Relaxed crystal structures

Mn5Te8 (P-3m1), relaxed in r2SCAN:
{"group": "P-3m1", "cell": {"a": 8.056, "c": 6.211}, "sites": [["Mn", "1a", 0, 0, 0], ["Mn", "1b", 0, 0, 0.5], ["Mn", "3e", 0.5, 0, 0], ["Te", "2d", "1/3", "2/3", 0.232], ["Te", "6i", 0.1672, 0.8328, 0.749]]}

Mn3Co2Rh4Ge3 (P-3m1), relaxed in r2SCAN:
{"group": "P-3m1", "cell": {"a": 4.198, "c": 10.331}, "sites": [["Mn", "1a", 0, 0, 0], ["Mn", "2d", "1/3", "2/3", 0.3293], ["Ge", "1b", 0, 0, 0.5], ["Ge", "2d", "1/3", "2/3", 0.8298], ["Rh", "2d", "1/3", "2/3", 0.0842], ["Co", "2c", 0, 0, 0.2497], ["Rh", "2d", "1/3", "2/3", 0.5839]]}

MnFe3Co2 (P-3m1), relaxed in r2SCAN:
{"group": "P-3m1", "cell": {"a": 4.02, "c": 5.016}, "sites": [["Mn", "1a", 0, 0, 0], ["Fe", "1b", 0, 0, 0.5], ["Co", "2d", "1/3", "2/3", 0.1764], ["Fe", "2d", "1/3", "2/3", 0.6738]]}

MnFe2CoRh2 (P-3m1), relaxed in r2SCAN:
{"group": "P-3m1", "cell": {"a": 4.19, "c": 5.159}, "sites": [["Mn", "1a", 0, 0, 0], ["Co", "1b", 0, 0, 0.5], ["Rh", "2d", "1/3", "2/3", 0.1744], ["Fe", "2d", "1/3", "2/3", 0.6623]]}

MnFe2Co3 (Cmmm), relaxed in r2SCAN:
{"group": "Cmmm", "cell": {"a": 4.026, "b": 12.068, "c": 2.84}, "sites": [["Mn", "2a", 0, 0, 0], ["Fe", "4i", 0, 0.3345, 0], ["Co", "2c", 0.5, 0, 0.5], ["Co", "4j", 0, 0.1702, 0.5]]}

MnFe2Co3 (P-62m), relaxed in r2SCAN:
{"group": "P-62m", "cell": {"a": 4.473, "c": 3.968}, "sites": [["Mn", "1a", 0, 0, 0], ["Fe", "2c", "1/3", "2/3", 0], ["Co", "3g", 0.3435, 0, 0.5]]}
